Relaxed structures: HfSe2 on MoSeTe

In the stack, the two sheets are strained by up to about 3% to share a cell.

The stack (Hf7Mo9Se23Te9), relaxed in r2SCAN+rVV10:
48
Lattice="10.101 0 0 -5.0505 8.7477 0 0 0 24.254" pbc="T T F"
Se -0.001 1.945 6.978
Se 3.367 1.945 6.978
Se 6.734 1.944 6.978
Se -1.683 4.86 6.978
Se 1.683 4.859 6.979
Se 5.051 4.859 6.978
Se -3.366 7.776 6.977
Se 0 7.775 6.978
Se 3.366 7.775 6.977
Mo 3.369 0.002 8.604
Mo 6.734 0 8.605
Mo 10.1 0.001 8.601
Mo 1.682 2.916 8.606
Mo 5.051 2.915 8.606
Mo 8.415 2.917 8.606
Mo -3.365 5.832 8.603
Mo 0.001 5.832 8.608
Mo 3.367 5.829 8.604
Te -0.006 1.943 10.481
Te 3.364 1.946 10.486
Te 6.733 1.942 10.487
Te -1.682 4.863 10.487
Te 1.684 4.858 10.489
Te 5.056 4.86 10.481
Te -3.367 7.78 10.473
Te 0.001 7.776 10.487
Te 3.369 7.77 10.476
Se 4.641 1.001 14.163
Se 1.036 2.254 14.167
Se 7.525 3.501 14.163
Se 3.913 4.753 14.166
Se 0.307 6.001 14.161
Se -3.297 7.248 14.174
Se 3.195 8.506 14.172
Hf 0.31 0.17 15.697
Hf 6.803 1.42 15.699
Hf 3.196 2.669 15.698
Hf -0.412 3.92 15.696
Hf 6.083 5.169 15.698
Hf 2.474 6.417 15.696
Hf -1.132 7.668 15.697
Se 2.475 0.587 17.225
Se 8.969 1.837 17.225
Se 5.359 3.086 17.225
Se 1.753 4.338 17.225
Se -1.853 5.584 17.225
Se 4.639 6.834 17.224
Se 1.03 8.084 17.225
